Relaxed structures from a DFT study of a vacancy of O at the 180° domain wall on (21-30) in wurtzite ZnO

They can include metastable forms and reference structures, such as a clean host or a free molecule. Learned potentials proposed many of the starting structures, and made any amorphous part.

The defect with the wall at one place (O107Zn108, charge +2), relaxed in r2SCAN+rVV10:
215
Lattice="10.3901 0 0 0 8.5351 0 -0.0003 3.0373 28.6637" pbc="T T T"
O 2.878 0.246 0.394
Zn 4.904 0.247 0.398
O 8.071 0.245 0.396
Zn 10.098 0.246 0.397
O 0.281 2.054 0.75
Zn 2.307 2.052 0.756
O 5.476 2.054 0.753
Zn 7.502 2.052 0.759
O 2.882 5.74 1.465
Zn 4.906 5.735 1.469
O 8.077 5.74 1.467
Zn 10.101 5.733 1.466
O 0.307 7.555 1.789
Zn 2.279 7.558 1.779
O 5.502 7.557 1.794
Zn 7.473 7.558 1.783
O 2.905 2.688 2.502
Zn 4.874 2.683 2.487
O 8.099 2.688 2.506
Zn 10.068 2.682 2.484
Zn 2.28 4.513 2.838
Zn 7.474 4.513 2.841
O 0.309 4.503 2.852
O 5.504 4.505 2.856
Zn 4.874 8.175 3.541
Zn 10.067 8.173 3.534
O 2.906 8.177 3.552
O 8.099 8.177 3.558
O 0.307 1.46 3.903
Zn 2.277 1.464 3.891
O 5.502 1.463 3.908
Zn 7.471 1.465 3.897
O 2.905 5.126 4.613
Zn 4.874 5.123 4.597
O 8.1 5.126 4.618
Zn 10.068 5.12 4.591
O 0.309 6.947 4.948
Zn 2.28 6.953 4.932
Zn 7.473 6.953 4.94
O 5.503 6.95 4.958
Zn 4.873 2.076 5.644
Zn 10.066 2.072 5.636
O 2.903 2.079 5.665
O 8.097 2.079 5.674
O 0.305 3.896 6.012
Zn 2.275 3.904 5.989
O 5.499 3.902 6.02
Zn 7.467 3.906 5.996
O 2.901 7.568 6.715
Zn 4.871 7.566 6.689
O 8.094 7.565 6.728
Zn 10.062 7.566 6.672
Zn 2.271 0.857 7.04
Zn 7.461 0.856 7.048
O 0.3 0.851 7.069
O 5.494 0.855 7.076
Zn 4.862 4.519 7.745
Zn 10.053 4.509 7.732
O 2.893 4.518 7.775
O 8.086 4.522 7.785
O 0.298 6.335 8.103
Zn 2.27 6.344 8.083
O 5.487 6.346 8.13
Zn 7.454 6.347 8.1
O 2.883 1.473 8.83
Zn 4.853 1.471 8.8
O 8.078 1.467 8.843
Zn 10.044 1.476 8.783
Zn 2.251 3.297 9.139
Zn 7.44 3.293 9.141
O 0.28 3.298 9.184
O 5.475 3.299 9.185
Zn 4.835 6.972 9.843
Zn 10.039 6.972 9.787
O 2.865 6.962 9.882
O 8.077 6.958 9.909
O 0.274 8.783 10.232
Zn 2.25 8.79 10.197
O 5.468 8.79 10.249
Zn 7.433 8.787 10.214
O 2.852 3.916 10.936
Zn 4.819 3.913 10.898
O 8.051 3.914 10.944
Zn 10.009 3.934 10.88
Zn 7.385 5.723 11.242
O 0.27 5.749 11.288
Zn 2.251 5.741 11.251
O 5.433 5.744 11.292
Zn 10.036 9.45 11.92
O 2.836 9.398 11.998
Zn 4.808 9.401 11.968
O 8.072 9.405 12.014
O 0.268 2.746 12.344
Zn 2.253 2.697 12.312
O 5.432 2.697 12.341
Zn 7.383 2.69 12.29
Zn 9.863 6.646 12.728
Zn 4.856 6.384 13.019
O 8.017 6.349 13.062
O 2.835 6.354 13.051
O 0.251 8.23 13.416
Zn 2.236 8.194 13.402
O 5.434 8.201 13.414
Zn 7.386 8.211 13.401
Zn 9.883 2.959 14.047
O 2.854 3.29 14.104
Zn 4.873 3.271 14.106
O 8.017 3.309 14.106
Zn 2.662 5.135 14.486
O 5.413 5.144 14.48
Zn 7.406 5.141 14.49
O 2.862 8.776 15.165
Zn 4.835 8.789 15.194
O 8.066 8.78 15.161
Zn 10.029 8.801 15.208
O 0.272 2.107 15.522
Zn 2.318 2.068 15.524
O 5.418 2.08 15.523
Zn 7.425 2.052 15.513
O 8.086 5.735 16.222
O 2.814 5.726 16.258
Zn 4.921 5.758 16.288
O 0.324 7.639 16.583
Zn 2.365 7.579 16.613
O 5.439 7.576 16.588
Zn 7.45 7.565 16.57
Zn 9.992 5.957 16.666
O 7.518 2.638 17.358
Zn 0.334 2.683 17.423
O 2.345 2.66 17.372
Zn 5.488 2.674 17.413
O 4.94 4.497 17.743
Zn 8.046 4.427 17.771
Zn 2.921 4.457 17.795
O 10.102 4.471 17.783
O 7.546 8.145 18.418
Zn 0.387 8.226 18.549
O 2.375 8.162 18.453
Zn 5.523 8.171 18.498
Zn 2.96 9.992 18.814
O 4.923 9.99 18.788
Zn 8.133 9.966 18.792
O 10.107 10.012 18.786
O 2.318 5.109 19.496
Zn 5.543 5.112 19.528
O 7.513 5.109 19.48
Zn 0.361 5.1 19.574
O 4.922 6.934 19.843
O 10.114 6.934 19.81
Zn 2.959 6.93 19.877
Zn 8.137 6.937 19.852
O 2.31 10.598 20.539
O 7.514 10.591 20.527
Zn 0.344 10.606 20.593
Zn 5.548 10.598 20.583
Zn 2.947 3.88 20.936
O 4.911 3.886 20.893
Zn 8.126 3.881 20.923
O 10.094 3.885 20.915
Zn 0.336 7.542 21.627
O 2.303 7.546 21.595
Zn 5.543 7.549 21.634
O 7.511 7.544 21.585
O 4.903 9.372 21.945
O 10.098 9.366 21.942
Zn 2.933 9.372 21.973
Zn 8.127 9.373 21.968
O 7.497 4.5 22.649
Zn 0.336 4.497 22.697
O 2.303 4.503 22.655
Zn 5.528 4.5 22.681
Zn 2.931 6.329 23.027
O 4.9 6.325 23.001
Zn 8.123 6.326 23.023
O 10.093 6.323 22.998
Zn 0.329 9.979 23.73
O 2.3 9.986 23.706
Zn 5.524 9.983 23.731
O 7.495 9.984 23.703
Zn 2.929 3.275 24.074
O 4.897 3.275 24.054
Zn 8.122 3.276 24.071
O 10.09 3.268 24.06
Zn 0.33 6.937 24.776
O 2.299 6.939 24.762
Zn 5.526 6.937 24.778
O 7.495 6.938 24.759
Zn 2.929 8.763 25.126
O 4.897 8.76 25.112
Zn 8.123 8.762 25.124
O 10.091 8.758 25.112
Zn 0.327 3.886 25.833
O 2.297 3.896 25.812
Zn 5.522 3.888 25.83
O 7.492 3.895 25.811
Zn 2.927 5.718 26.182
O 4.896 5.712 26.165
Zn 8.121 5.717 26.181
O 10.091 5.711 26.162
Zn 0.327 9.376 26.887
O 2.299 9.379 26.873
Zn 5.522 9.377 26.887
O 7.494 9.378 26.872
Zn 2.895 11.2 27.2
O 4.919 11.195 27.201
Zn 8.088 11.2 27.2
O 10.112 11.193 27.202
Zn 0.297 6.348 27.909
O 2.324 6.346 27.914
Zn 5.493 6.348 27.912
O 7.52 6.345 27.915
Zn 2.897 8.154 28.269
O 4.923 8.155 28.272
Zn 8.09 8.153 28.27
O 10.117 8.153 28.27

The defect with the wall at one place (O107Zn108, charge +2), relaxed in r2SCAN+rVV10:
215
Lattice="10.3901 0 0 0 8.5351 0 -0.0003 3.0373 28.6637" pbc="T T T"
O 2.883 0.247 0.394
Zn 4.909 0.249 0.4
O 8.076 0.246 0.395
Zn 10.103 0.248 0.397
O 0.285 2.056 0.748
Zn 2.312 2.053 0.754
O 5.481 2.057 0.751
Zn 7.507 2.052 0.756
O 2.885 5.74 1.465
Zn 4.91 5.736 1.469
O 8.08 5.74 1.467
Zn 10.104 5.734 1.466
O 0.31 7.556 1.789
Zn 2.282 7.559 1.777
O 5.505 7.557 1.793
Zn 7.476 7.558 1.78
O 2.906 2.689 2.5
Zn 4.875 2.684 2.485
O 8.101 2.688 2.504
Zn 10.07 2.683 2.481
Zn 2.28 4.513 2.837
Zn 7.475 4.513 2.84
O 0.31 4.503 2.852
O 5.506 4.505 2.856
Zn 4.874 8.175 3.54
Zn 10.067 8.173 3.533
O 2.906 8.177 3.55
O 8.099 8.177 3.556
O 0.307 1.46 3.9
Zn 2.276 1.464 3.887
O 5.502 1.464 3.905
Zn 7.47 1.465 3.893
O 2.904 5.125 4.613
Zn 4.872 5.122 4.596
O 8.099 5.125 4.617
Zn 10.067 5.119 4.591
O 0.307 6.946 4.946
Zn 2.278 6.952 4.93
Zn 7.471 6.952 4.938
O 5.501 6.949 4.956
Zn 4.87 2.076 5.641
Zn 10.063 2.071 5.632
O 2.9 2.078 5.662
O 8.094 2.078 5.671
O 0.302 3.895 6.012
Zn 2.272 3.902 5.988
O 5.496 3.901 6.019
Zn 7.464 3.904 5.994
O 2.897 7.566 6.713
Zn 4.867 7.565 6.687
O 8.09 7.564 6.727
Zn 10.058 7.564 6.67
Zn 2.266 0.856 7.035
Zn 7.457 0.855 7.043
O 0.295 0.85 7.067
O 5.489 0.855 7.073
Zn 4.856 4.517 7.744
Zn 10.047 4.505 7.733
O 2.887 4.514 7.776
O 8.08 4.519 7.785
O 0.292 6.332 8.1
Zn 2.264 6.341 8.079
O 5.481 6.344 8.127
Zn 7.448 6.345 8.098
O 2.876 1.472 8.826
Zn 4.846 1.471 8.795
O 8.071 1.466 8.839
Zn 10.037 1.473 8.779
Zn 2.243 3.295 9.141
Zn 7.433 3.291 9.143
O 0.271 3.295 9.187
O 5.467 3.297 9.186
Zn 4.825 6.969 9.839
Zn 10.032 6.965 9.785
O 2.856 6.957 9.88
O 8.069 6.954 9.908
O 0.264 8.778 10.228
Zn 2.241 8.786 10.19
O 5.459 8.786 10.243
Zn 7.424 8.784 10.209
O 2.84 3.911 10.941
Zn 4.808 3.911 10.899
O 8.042 3.91 10.949
Zn 10 3.926 10.886
Zn 7.376 5.721 11.24
O 0.259 5.744 11.29
Zn 2.24 5.738 11.251
O 5.423 5.742 11.289
Zn 10.025 9.442 11.915
O 2.823 9.395 11.992
Zn 4.794 9.398 11.96
O 8.061 9.403 12.008
Zn 2.241 2.693 12.322
O 5.419 2.693 12.342
Zn 7.372 2.686 12.297
O 0.256 2.736 12.352
Zn 9.846 6.638 12.728
O 2.825 6.354 13.05
Zn 4.848 6.386 13.017
O 7.999 6.351 13.067
O 0.235 8.224 13.415
Zn 2.221 8.193 13.395
O 5.418 8.206 13.412
Zn 7.371 8.22 13.401
Zn 9.851 2.922 14.049
O 2.837 3.271 14.116
Zn 4.857 3.26 14.105
O 7.995 3.301 14.116
Zn 2.689 5.122 14.476
O 5.381 5.14 14.478
Zn 7.372 5.131 14.473
O 2.83 8.774 15.162
Zn 4.801 8.788 15.187
O 8.053 8.792 15.155
Zn 10.014 8.754 15.217
O 0.261 2.081 15.537
O 5.436 2.077 15.536
Zn 2.246 2.064 15.562
Zn 7.389 2.061 15.576
O 8.037 5.726 16.231
O 2.865 5.726 16.259
Zn 4.879 5.759 16.318
Zn 7.424 7.585 16.55
O 0.276 7.579 16.593
Zn 2.316 7.566 16.593
O 5.422 7.588 16.58
Zn 9.869 5.892 16.739
O 2.848 2.672 17.287
Zn 4.877 2.702 17.308
O 8.062 2.678 17.274
Zn 10.078 2.708 17.315
O 0.295 4.503 17.669
Zn 2.333 4.481 17.687
O 5.439 4.513 17.664
Zn 7.444 4.456 17.667
O 7.55 8.148 18.404
O 2.368 8.157 18.433
Zn 0.373 8.226 18.524
Zn 5.521 8.188 18.483
Zn 2.933 9.968 18.843
O 4.951 9.996 18.798
Zn 8.109 9.954 18.825
O 10.136 10.007 18.802
O 2.372 5.114 19.51
O 7.551 5.114 19.484
Zn 0.377 5.115 19.614
Zn 5.527 5.128 19.568
Zn 8.144 6.938 19.843
O 10.123 6.935 19.806
O 4.936 6.95 19.839
Zn 2.971 6.939 19.864
O 7.523 10.6 20.538
Zn 0.356 10.606 20.585
O 2.323 10.601 20.551
Zn 5.555 10.603 20.576
Zn 2.965 3.883 20.934
O 4.928 3.889 20.906
Zn 8.14 3.893 20.911
O 10.11 3.885 20.917
Zn 0.35 7.552 21.623
O 2.317 7.552 21.588
Zn 5.558 7.561 21.634
O 7.526 7.553 21.58
O 10.112 9.372 21.947
Zn 2.949 9.373 21.983
O 4.917 9.38 21.95
Zn 8.143 9.378 21.976
O 7.515 4.503 22.648
Zn 0.351 4.5 22.703
O 2.317 4.504 22.656
Zn 5.549 4.505 22.693
Zn 2.944 6.332 23.02
O 4.914 6.332 22.997
Zn 8.138 6.331 23.017
O 10.108 6.328 22.993
Zn 0.342 9.982 23.733
O 2.312 9.989 23.712
Zn 5.537 9.988 23.735
O 7.508 9.988 23.708
Zn 2.943 3.28 24.076
O 4.91 3.279 24.059
Zn 8.135 3.28 24.071
O 10.103 3.272 24.062
Zn 0.343 6.94 24.773
O 2.311 6.941 24.757
Zn 5.538 6.941 24.776
O 7.507 6.94 24.755
Zn 2.941 8.763 25.128
O 4.909 8.763 25.114
Zn 8.135 8.763 25.126
O 10.103 8.76 25.113
Zn 0.338 3.889 25.836
O 2.307 3.898 25.814
Zn 5.534 3.891 25.835
O 7.503 3.898 25.811
Zn 2.938 5.72 26.179
O 4.907 5.716 26.163
Zn 8.132 5.72 26.178
O 10.101 5.714 26.159
Zn 0.336 9.378 26.888
O 2.308 9.38 26.874
Zn 5.532 9.379 26.89
O 7.503 9.379 26.873
Zn 2.904 11.201 27.2
O 4.928 11.197 27.203
Zn 8.097 11.201 27.199
O 10.121 11.195 27.203
O 2.331 6.347 27.912
O 7.528 6.346 27.913
Zn 0.305 6.351 27.907
Zn 5.501 6.351 27.91
Zn 2.904 8.154 28.27
O 4.931 8.156 28.273
Zn 8.098 8.154 28.27
O 10.124 8.155 28.271
